Relaxed surfaces of Dy2ScNbO7 (Imma)

Miller indices refer to the conventional cell with roughly a = 7.3 Å, b = 7.5 Å, c = 10.4 Å. A slab's termination, or an adsorbate's site, needn't be the most stable one. Unless it was free, the lattice is the bulk crystal's, which may come from another functional.

A (101) slab (16 Dy, 8 Nb, 56 O and 8 Sc atoms), relaxed in r2SCAN with the first 38 atoms held:
88
Lattice="7.3882 0 0 0 12.5958 0 0 0 27.1795" pbc="T T F"
Nb 0 2.074 11.646
Nb 3.694 2.074 11.646
Sc 1.847 5.223 11.646
Dy 5.541 5.223 11.646
Nb 0 8.372 11.646
Nb 3.694 8.372 11.646
Dy 1.847 11.521 11.646
Sc 5.541 11.521 11.646
O 1.847 1.475 12.066
O 0.214 3.975 12.105
O 3.48 3.975 12.105
O 5.541 7.773 12.066
O 3.909 10.273 12.105
O 7.174 10.273 12.105
O 3.909 1.857 13.59
O 7.174 1.857 13.59
O 0.214 8.155 13.59
O 3.48 8.155 13.59
O 1.847 5.412 13.72
O 5.541 11.71 13.72
O 5.541 5.236 13.844
O 1.847 11.534 13.844
Dy 1.847 1 14.606
Sc 5.541 1 14.606
Dy 0 4.148 14.606
Dy 3.694 4.148 14.606
Sc 1.847 7.297 14.606
Dy 5.541 7.297 14.606
Dy 0 10.446 14.606
Dy 3.694 10.446 14.606
O 1.847 3.061 15.368
O 5.541 9.358 15.368
O 5.541 2.884 15.492
O 1.847 9.182 15.492
O 3.909 0.142 15.622
O 7.174 0.142 15.622
O 0.214 6.44 15.622
O 3.48 6.44 15.622
O 0.027 4.073 7.76
O 7.361 10.371 7.76
O 1.81 1.116 7.908
O 5.578 7.414 7.908
O 5.568 1.038 8.069
O 1.821 7.336 8.069
Sc 1.647 3.077 8.522
Sc 5.741 9.375 8.522
Dy 0.028 6.123 8.64
Dy 7.36 12.421 8.64
Dy 5.8 3.035 8.825
Dy 1.588 9.333 8.825
Dy 3.661 0.259 8.875
Dy 3.727 6.557 8.875
O 2.018 4.889 9.497
O 5.415 5.117 9.5
O 5.37 11.187 9.497
O 1.974 11.415 9.5
O 3.464 2.379 9.683
O 3.924 8.677 9.683
O 0.295 2.359 9.768
O 7.093 8.657 9.768
O 7.152 0.165 11.113
O 0.236 6.463 11.113
O 3.937 0.199 11.199
O 5.555 2.622 11.236
O 3.451 6.497 11.199
O 1.833 8.919 11.236
O 1.824 0.94 16.827
O 5.564 7.238 16.827
O 3.809 4.184 16.946
O 3.579 10.482 16.946
O 7.324 4.225 17.058
O 0.065 10.523 17.058
Dy 1.914 3.16 17.48
Sc 5.534 3.169 17.465
Nb 3.759 6.232 17.526
Nb 7.178 6.258 17.497
Sc 1.854 9.467 17.465
Dy 5.474 9.458 17.48
Nb 3.629 12.53 17.526
Nb 0.21 12.556 17.497
O 1.948 5.651 17.985
O 5.44 11.949 17.985
O 7.035 1.624 18.145
O 3.968 1.721 18.099
O 0.353 7.921 18.145
O 3.42 8.019 18.099
O 5.484 5.486 18.425
O 1.905 11.784 18.425

A (123) slab (20 Dy, 10 Nb, 70 O and 10 Sc atoms), relaxed in r2SCAN with the first 43 atoms held:
110
Lattice="7.3014 0 0 3.4186 15.8717 0 0 0 27.1685" pbc="T T F"
Dy 3.586 6.598 11.505
Nb 7.236 6.598 11.505
Sc 5.295 14.534 11.505
Nb 8.946 14.534 11.505
O 7.197 13.674 11.779
O 5.705 5.492 12.055
O 1.386 5.426 12.188
O 7.153 10.768 12.424
O 3.592 11.159 12.368
O 5.292 2.865 12.572
O 2.1 2.976 12.644
O 5.231 0.162 12.744
Sc 3.666 1.569 12.694
Dy 7.316 1.569 12.694
Dy 5.375 9.505 12.694
Dy 9.026 9.505 12.694
O 2.04 0.273 12.815
O 7.158 7.852 13.02
O 3.597 8.242 12.964
O 9.364 13.584 13.2
O 5.045 13.518 13.333
O 3.553 5.336 13.609
Nb 1.804 4.476 13.882
Sc 5.455 4.476 13.882
Nb 3.513 12.412 13.882
Dy 7.164 12.412 13.882
O 7.357 3.616 14.156
O 9.283 11.306 14.432
O 4.965 11.24 14.565
O 3.752 1.101 14.745
O 7.312 0.71 14.801
O 8.87 8.679 14.949
O 5.678 8.79 15.021
O 1.508 5.976 15.121
Dy 3.593 7.383 15.071
Sc 7.244 7.383 15.071
Dy 5.303 15.319 15.071
Dy 8.953 15.319 15.071
O 5.618 6.087 15.192
O 7.176 14.056 15.341
O 3.435 13.666 15.397
O 2.222 3.526 15.576
O 5.205 3.46 15.709
O 3.463 14.854 7.825
O 4.923 1.234 7.978
O 1.672 4.407 7.994
Dy 3.525 5.579 7.959
Sc 7.307 5.591 8.04
O 1.614 7.023 8.003
O 5.595 7.125 8.006
O 5.51 4.48 8.191
O 3.45 12.043 8.278
O 7.159 12.632 8.318
Dy 5.138 13.462 8.326
Dy 9.15 13.468 8.326
O 1.871 1.722 8.613
O 7.069 9.531 8.62
O 3.657 9.05 8.691
Sc 8.953 8.731 9.025
Dy 7.044 0.677 9.053
Nb 3.512 0.902 9.098
Nb 5.45 8.68 9.052
O 5.862 15.224 9.55
O 8.48 15.386 9.799
Dy 1.746 3.538 10.017
O 3.504 5.041 10.033
O 7.325 5.301 10.008
Sc 3.535 11.341 10.214
Dy 7.122 11.558 10.309
Dy 5.482 3.839 10.385
O 5.042 12.8 10.361
O 9.383 12.936 10.439
O 3.73 2.144 10.505
O 7.193 2.426 10.531
O 5.294 10.153 10.493
O 9.06 10.251 10.457
O 5.589 7.623 10.725
O 8.8 7.652 10.841
O 3.423 15.443 11.141
O 7.149 11.234 15.942
Nb 5.401 10.27 16.341
Sc 9.007 10.295 16.348
Nb 3.697 2.34 16.4
Dy 7.296 2.342 16.375
O 3.634 9.387 16.677
O 2.152 1.233 16.936
O 5.23 1.186 16.953
O 7.249 6.776 17.111
Dy 5.446 5.155 17.174
O 3.641 6.573 17.158
Dy 7.157 12.995 17.241
O 8.956 14.545 17.21
Dy 1.814 5.202 17.337
O 5.32 14.484 17.33
O 5.003 11.843 17.422
O 9.216 11.984 17.48
Sc 3.455 13.248 17.471
O 7.298 4.105 17.591
O 6.27 9.3 17.669
O 3.622 3.711 17.763
O 8.783 9.194 18.259
O 7.284 1.201 18.435
Dy 3.464 8.14 18.549
Nb 9.172 15.845 18.541
Sc 1.739 0.061 18.562
Nb 7.391 7.849 18.611
O 1.653 6.784 19.134
O 3.288 14.658 19.158
O 7.421 15.845 19.236
O 5.73 7.481 19.413

A (123) slab (20 Dy, 10 Nb, 70 O and 10 Sc atoms), relaxed in r2SCAN with the first 44 atoms held:
110
Lattice="7.3014 0 0 3.4186 15.8717 0 0 0 28.181" pbc="T T F"
O 7.158 7.852 11.835
O 3.597 8.242 11.779
O 9.364 13.584 12.015
O 5.045 13.518 12.148
O 3.553 5.336 12.424
Nb 1.804 4.476 12.698
Sc 5.455 4.476 12.698
Nb 3.513 12.412 12.698
Dy 7.164 12.412 12.698
O 7.357 3.616 12.971
O 9.283 11.306 13.247
O 4.965 11.24 13.38
O 7.312 0.71 13.616
O 3.752 1.101 13.56
O 8.87 8.679 13.764
O 5.678 8.79 13.836
O 1.508 5.976 13.936
Dy 3.593 7.383 13.886
Sc 7.244 7.383 13.886
Dy 5.303 15.319 13.886
Dy 8.953 15.319 13.886
O 5.618 6.087 14.007
O 3.435 13.666 14.212
O 7.176 14.056 14.156
O 2.222 3.526 14.392
O 5.205 3.46 14.525
O 7.131 11.15 14.801
Nb 3.673 2.354 15.074
Dy 7.324 2.354 15.074
Nb 5.382 10.29 15.074
Sc 9.033 10.29 15.074
O 3.634 9.43 15.348
O 2.142 1.248 15.624
O 5.124 1.182 15.757
O 7.33 6.914 15.937
O 3.589 6.524 15.993
O 5.147 14.493 16.141
O 9.257 14.604 16.213
Dy 1.812 5.261 16.263
Dy 5.462 5.261 16.263
O 5.086 11.79 16.313
Sc 3.521 13.197 16.263
Dy 7.172 13.197 16.263
O 9.196 11.901 16.384
O 7.03 8.614 7.197
O 3.666 8.333 7.348
Nb 5.367 8.713 8.014
Sc 8.986 8.711 7.956
O 7.228 5.872 8.52
O 5.257 10.464 8.542
O 9.069 10.528 8.532
O 3.614 4.937 8.955
O 5.095 12.957 9.049
O 9.196 13.105 9.011
Sc 3.495 11.738 9.083
Dy 7.161 11.916 9.188
Dy 1.989 3.507 9.324
O 3.639 2.132 9.383
Dy 5.334 3.555 9.42
O 7.312 2.621 9.483
O 5.487 7.887 9.695
O 8.913 7.861 9.744
O 3.423 15.241 9.944
Nb 7.272 6.527 10.18
Dy 3.569 6.462 10.428
Sc 5.291 14.496 10.41
Nb 9.103 14.489 10.39
O 7.201 13.74 10.505
O 5.785 5.471 10.813
O 1.393 5.406 10.86
O 3.516 11.206 11.002
O 7.159 10.807 11.079
O 5.215 0.192 11.332
O 2.001 0.283 11.522
Sc 3.642 1.53 11.464
Dy 7.344 1.657 11.509
O 5.252 2.853 11.453
O 2.117 2.956 11.461
Dy 8.983 9.389 11.719
Dy 5.452 9.396 11.755
O 7.331 4.025 16.349
O 3.595 3.662 16.49
O 6.03 9.352 16.527
O 8.758 9.3 16.805
O 7.292 1.282 17.131
Dy 3.443 8.123 17.497
Nb 5.582 0.277 17.602
Sc 1.842 0.257 17.69
Nb 7.26 8.03 17.672
O 7.227 15.128 17.85
O 5.593 7.193 17.958
O 1.534 7.117 18.139
O 5.445 4.271 18.314
O 1.899 4.464 18.33
Dy 8.988 10.895 18.335
O 7.217 12.357 18.32
O 3.52 12.575 18.29
Dy 7.431 3.191 18.395
Sc 3.594 3.34 18.493
Dy 5.4 10.986 18.577
O 4.984 1.653 18.654
O 2.136 1.891 18.674
O 3.577 9.854 18.76
O 9.965 15.131 18.825
O 7.165 9.566 18.907
O 5.107 14.982 19.525
Dy 7.074 13.926 19.723
Nb 3.681 13.644 19.793
O 5.229 12.538 20.297
O 9.317 13.33 20.598

A (031) slab (20 Dy, 10 Nb, 70 O and 10 Sc atoms), relaxed in r2SCAN with the first 42 atoms held:
110
Lattice="7.2286 0 0 3.6143 15.9075 0 0 0 27.0574" pbc="T T F"
O 3.614 4.373 11.452
Sc 1.807 5.38 11.692
Sc 5.421 5.38 11.692
Dy 3.614 13.334 11.692
Nb 7.229 13.334 11.692
O 7.229 6.387 11.933
O 5.762 14.542 12.201
O 8.696 14.542 12.201
O 3.614 8.6 12.461
O 7.229 9.181 12.599
O 1.467 1.135 12.798
O 5.762 1.135 12.798
Dy 3.614 2.443 12.89
Nb 7.229 2.443 12.89
Dy 5.421 10.397 12.89
Dy 9.036 10.397 12.89
O 1.467 3.751 12.982
O 5.762 3.751 12.982
O 3.614 11.613 13.18
O 7.229 12.194 13.319
O 2.147 6.251 13.579
O 5.081 6.251 13.579
O 3.614 14.406 13.847
Nb 3.614 7.46 14.088
Dy 7.229 7.46 14.088
Sc 5.421 15.413 14.088
Sc 9.036 15.413 14.088
O 3.614 0.513 14.328
O 2.147 8.668 14.597
O 5.081 8.668 14.597
O 7.229 2.726 14.856
O 3.614 3.306 14.995
O 5.762 11.168 15.193
O 8.696 11.168 15.193
Dy 1.807 4.522 15.285
Dy 5.421 4.522 15.285
Dy 3.614 12.476 15.285
Nb 7.229 12.476 15.285
O 5.762 13.784 15.377
O 8.696 13.784 15.377
O 7.229 5.738 15.576
O 3.614 6.319 15.714
O 7.229 4.631 7.648
O 3.614 5.017 7.987
O 5.799 12.826 8.007
O 8.658 12.826 8.006
Nb 7.229 14.264 8.2
O 5.667 15.373 8.162
O 8.791 15.373 8.162
Dy 3.614 13.963 8.262
Dy 1.766 6.114 8.399
Dy 5.463 6.114 8.399
O 3.614 7.978 8.41
O 7.229 7.38 8.514
O 1.575 2.198 8.782
O 5.654 2.198 8.783
Nb 7.229 3.296 8.975
O 7.229 10.374 9.193
Dy 3.614 3.411 9.429
Sc 5.515 11.304 9.364
Sc 8.943 11.303 9.363
O 3.614 12.213 9.535
O 1.412 4.506 9.883
O 5.817 4.506 9.883
O 7.229 14.43 10.062
Nb 3.614 8.34 10.224
O 3.614 14.991 10.171
Dy 1.725 0.553 10.302
Dy 5.504 0.553 10.302
Dy 7.229 8.374 10.414
O 2.18 7.005 10.451
O 5.049 7.005 10.451
O 5.071 9.641 10.556
O 9.386 9.641 10.556
O 3.614 1.541 10.831
O 7.229 2.095 10.88
O 5.739 12.124 11.216
O 8.718 12.124 11.216
O 1.461 0.454 15.969
O 5.767 0.454 15.969
Dy 3.614 1.429 16.293
O 7.229 8.548 16.329
Sc 5.435 9.556 16.531
Sc 9.023 9.556 16.531
Nb 7.229 1.474 16.72
O 3.614 10.522 16.743
O 7.229 12.973 17.26
O 3.614 13.28 17.34
O 1.569 2.683 17.374
O 5.66 2.683 17.374
O 1.839 5.376 17.352
O 5.39 5.376 17.352
Dy 7.229 6.729 17.511
Dy 5.432 14.602 17.615
Dy 9.025 14.602 17.615
Nb 3.614 6.544 17.663
O 2.253 7.828 17.809
O 4.975 7.828 17.809
O 7.229 15.794 17.847
O 7.229 0.175 18.121
O 5.826 10.654 18.323
O 8.631 10.654 18.323
Dy 3.614 11.59 18.621
Sc 1.756 4.107 18.757
Sc 5.473 4.107 18.757
Nb 7.229 11.987 18.848
O 3.614 5.024 19.147
O 7.229 4.761 19.335
O 5.671 13.022 19.379
O 8.786 13.022 19.379

A (112) slab (12 Dy, 6 Nb, 42 O and 6 Sc atoms), relaxed in r2SCAN with the first 22 atoms held:
66
Lattice="7.3014 0 0 -0.1597 10.3351 0 0 0 24.9291" pbc="T T F"
O 3.579 0.815 11.326
O 7.116 8.567 11.32
O 0.019 1.208 11.361
Dy 1.797 2.499 11.389
Dy 5.447 2.499 11.389
O 3.574 3.791 11.417
Sc 1.717 7.667 11.389
Nb 5.367 7.667 11.389
O 0.014 4.183 11.452
O 3.619 6.767 11.458
O 5.785 6.353 12.819
O 1.466 6.258 12.933
O 5.072 8.842 12.939
O 1.88 8.933 13.034
Nb -0.065 5.055 13.214
Dy 3.586 5.055 13.214
Dy -0.145 10.222 13.214
Sc 3.506 10.222 13.214
O 5.292 1.176 13.394
O 2.1 1.268 13.489
O 5.705 3.852 13.495
O 1.386 3.757 13.609
O 3.477 2.617 7.028
O 0.103 2.437 7.097
O -0.06 6.183 7.645
O 3.405 9.65 7.707
Nb 1.81 2.509 7.835
Sc 5.427 2.526 7.775
O 3.598 6.544 7.851
Dy 5.553 7.528 7.895
O -0.112 8.981 7.859
Dy 1.675 7.627 7.996
O 1.901 1.178 9.135
O 1.754 3.862 9.079
O 5.484 3.868 9.125
O 5.333 1.139 9.164
Sc -0.056 5.132 9.408
Nb 3.53 10.199 9.446
Dy 3.614 5.311 9.691
Dy 7.122 10.107 9.676
O 1.517 6.369 9.803
O 5.718 6.43 9.848
O 4.952 8.929 9.83
O 2.044 9.02 9.852
O 3.536 3.69 14.925
O 7.151 5.991 14.941
O 3.674 6.406 14.897
Dy 1.709 7.495 14.99
Nb 1.857 2.504 15.121
O 0.157 1.458 15.235
Sc 5.275 2.424 15.249
O -0.065 8.973 15.177
O 3.51 9.145 15.233
Dy 5.4 7.662 15.447
O 3.282 1.389 15.742
O 5.718 3.819 16.521
O 1.4 3.543 16.6
Dy 3.673 5.088 16.663
Sc 7.17 5.175 16.804
O 1.718 6.275 16.844
Nb 3.716 10.171 16.827
Dy 7.096 10.318 16.888
O 5.364 1.126 16.959
O 5.493 6.302 17.1
O 5.213 9.02 17.245
O 2.032 10.055 17.635

A (125) slab (24 Dy, 12 Nb, 84 O and 12 Sc atoms), relaxed in r2SCAN with the first 56 atoms held:
132
Lattice="12.5625 0 0 -2.2567 12.5455 0 0 0 26.9796" pbc="T T F"
O 3.181 4.629 11.41
O 4.452 7.021 11.368
O 9.587 5.045 11.609
O 8.246 10.974 11.592
Dy 3.133 0.411 11.844
Dy 9.414 0.411 11.844
Dy 2.004 6.684 11.844
Sc 8.286 6.684 11.844
O 2.303 10.962 11.812
O 1.705 2.406 11.875
O 8.325 2.393 12.095
O 6.984 8.322 12.078
O -0.443 6.346 12.319
O 0.827 8.738 12.277
O 11.69 3.794 12.463
O 4.836 12.263 12.522
Nb -0.029 2.013 12.717
Dy 6.252 2.013 12.717
Sc -1.157 8.286 12.717
Nb 5.124 8.286 12.717
O 5.412 4.31 12.913
O 0.814 0.233 12.972
O 10.691 10.226 13.116
O 9.42 7.834 13.158
O 4.179 1.634 13.34
O 3.264 8.25 13.357
O 10.799 1.621 13.56
Dy 3.091 3.616 13.591
Dy 9.372 3.616 13.591
O 7.944 5.611 13.623
Sc 1.962 9.889 13.591
Dy 8.243 9.889 13.591
O 2.002 5.598 13.843
O 0.661 11.527 13.826
O 7.067 11.943 14.025
O 5.796 9.551 14.066
O 5.367 6.999 14.211
O 0.769 2.922 14.269
Dy -0.071 5.218 14.465
Nb 6.21 5.218 14.465
Nb -1.199 11.491 14.465
Sc 5.082 11.491 14.465
O 7.054 3.438 14.719
O -0.911 7.515 14.661
O 6.624 0.886 14.864
O 3.097 11.039 14.905
O 10.418 4.839 15.087
O 9.503 11.455 15.105
Dy 4.177 0.548 15.339
Sc 10.458 0.548 15.339
O 4.476 4.826 15.308
Dy 3.049 6.821 15.339
Dy 9.33 6.821 15.339
O 1.621 8.815 15.37
O 9.157 2.186 15.573
O 8.241 8.803 15.591
O 9.237 7.559 7.69
O 6.897 2.64 8.343
O -0.538 8.631 8.309
Dy 0.395 6.758 8.627
Dy 7.241 6.792 8.644
O 6.156 8.602 8.688
O 0.683 2.52 9.008
O 5.009 6.123 8.956
Nb 10.164 8.506 8.985
O 3.78 2.968 9.061
O 9.356 10.223 9.128
Nb 5.426 2.18 9.295
Sc 11.403 1.988 9.391
O 3.153 10.343 9.398
Dy 4.19 8.146 9.455
O 10.726 3.852 9.609
O 11.087 6.603 9.695
O 1.921 7.698 9.748
O 9.493 1.511 9.811
Dy 8.46 3.374 10.125
Sc 1.979 3.468 10.082
O 8.595 7.855 10.132
O 5.784 11.653 10.101
O 0.731 5.167 10.172
Dy 7.227 9.775 10.154
Dy 0.936 9.798 10.322
O 5.242 0.599 10.404
O 7.214 5.509 10.426
O -0.131 11.694 10.442
O 6.02 3.141 10.741
Sc 5.083 5.153 10.736
Nb 4.062 11.354 10.744
O -1.394 9.108 10.775
Nb 11.366 5.157 10.92
Dy 10.394 11.186 11.031
O 11.806 1.057 11.119
O 4.805 9.557 11.239
O 2.977 2.529 15.609
O -0.819 10.041 15.81
O 1.538 0.167 15.972
O 7.13 6.117 16.072
Sc 1.057 2.122 16.206
Nb -0.005 8.262 16.252
O 5.26 10.536 16.347
Nb 7.185 2.025 16.366
O 0.693 6.32 16.404
O 11.677 2.159 16.503
Dy 6.263 8.324 16.541
O 5.336 2.212 16.749
Dy 10.088 3.58 16.989
Sc 3.981 3.693 16.958
O 4.023 8.01 16.97
Dy 3.039 10.155 16.956
O 10.745 7.745 17.112
Dy 9.017 10.394 17.127
O 7.688 12.114 17.07
O 2.92 5.546 17.156
O 1.773 11.882 17.189
O 7.602 0.622 17.544
O 7.877 3.445 17.506
Dy -0.217 11.144 17.692
O 1.667 3.36 17.836
O 0.678 9.087 17.835
Sc 7.055 5.336 17.925
Nb 5.941 11.3 17.893
O 9.154 5.66 17.979
Nb 1.23 5.161 18.079
O 7.113 9.783 18.109
O 5.152 4.685 18.329
O -0.727 5.077 18.318
O 6.255 7.1 18.43
O 10.48 10.859 18.53
Sc 10.614 6.588 18.609
Dy 4.178 6.574 18.662
O 4.422 10.758 18.774
O 1.968 5.94 19.525

A (011) slab (8 Dy, 4 Nb, 28 O and 4 Sc atoms), relaxed in r2SCAN with the first 19 atoms held:
44
Lattice="7.2286 0 0 3.6143 6.344 0 0 0 26.0282" pbc="T T F"
O 3.614 0.07 11.146
O 2.147 2.907 11.17
O 5.081 2.907 11.17
Sc 1.807 0.912 11.749
Sc 5.421 0.912 11.749
Nb 3.614 4.084 11.749
Dy 7.229 4.084 11.749
O 5.081 5.26 12.328
O 9.376 5.26 12.328
O 7.229 1.753 12.352
O 3.614 3.603 13.676
O 2.147 1.006 13.825
O 5.081 1.006 13.825
O 7.229 4.088 14.024
Nb 3.614 1.933 14.752
Dy 7.229 1.933 14.752
Dy 5.421 5.105 14.752
Dy 9.036 5.105 14.752
O 3.614 6.121 15.48
O 7.229 1.719 7.776
O 5.136 5.228 7.936
O 9.321 5.228 7.936
O 3.614 1.975 8.234
Nb 3.614 6.23 8.496
Dy 1.743 2.875 8.8
Dy 5.486 2.875 8.8
Dy 7.229 6.223 8.932
O 7.229 4.036 9.614
O 1.45 0.788 9.758
O 5.779 0.788 9.758
O 3.614 4.821 10.068
O 2.123 2.827 15.784
O 5.105 2.827 15.784
O 3.614 0.188 15.855
O 7.229 2.076 17.442
O 5.805 4.907 17.441
O 8.652 4.907 17.441
Sc 1.857 2.924 17.749
Sc 5.372 2.924 17.749
Nb 7.229 6.243 17.704
Dy 3.614 6.067 17.768
O 2.188 0.932 18.438
O 5.04 0.932 18.438
O 3.614 3.778 18.363
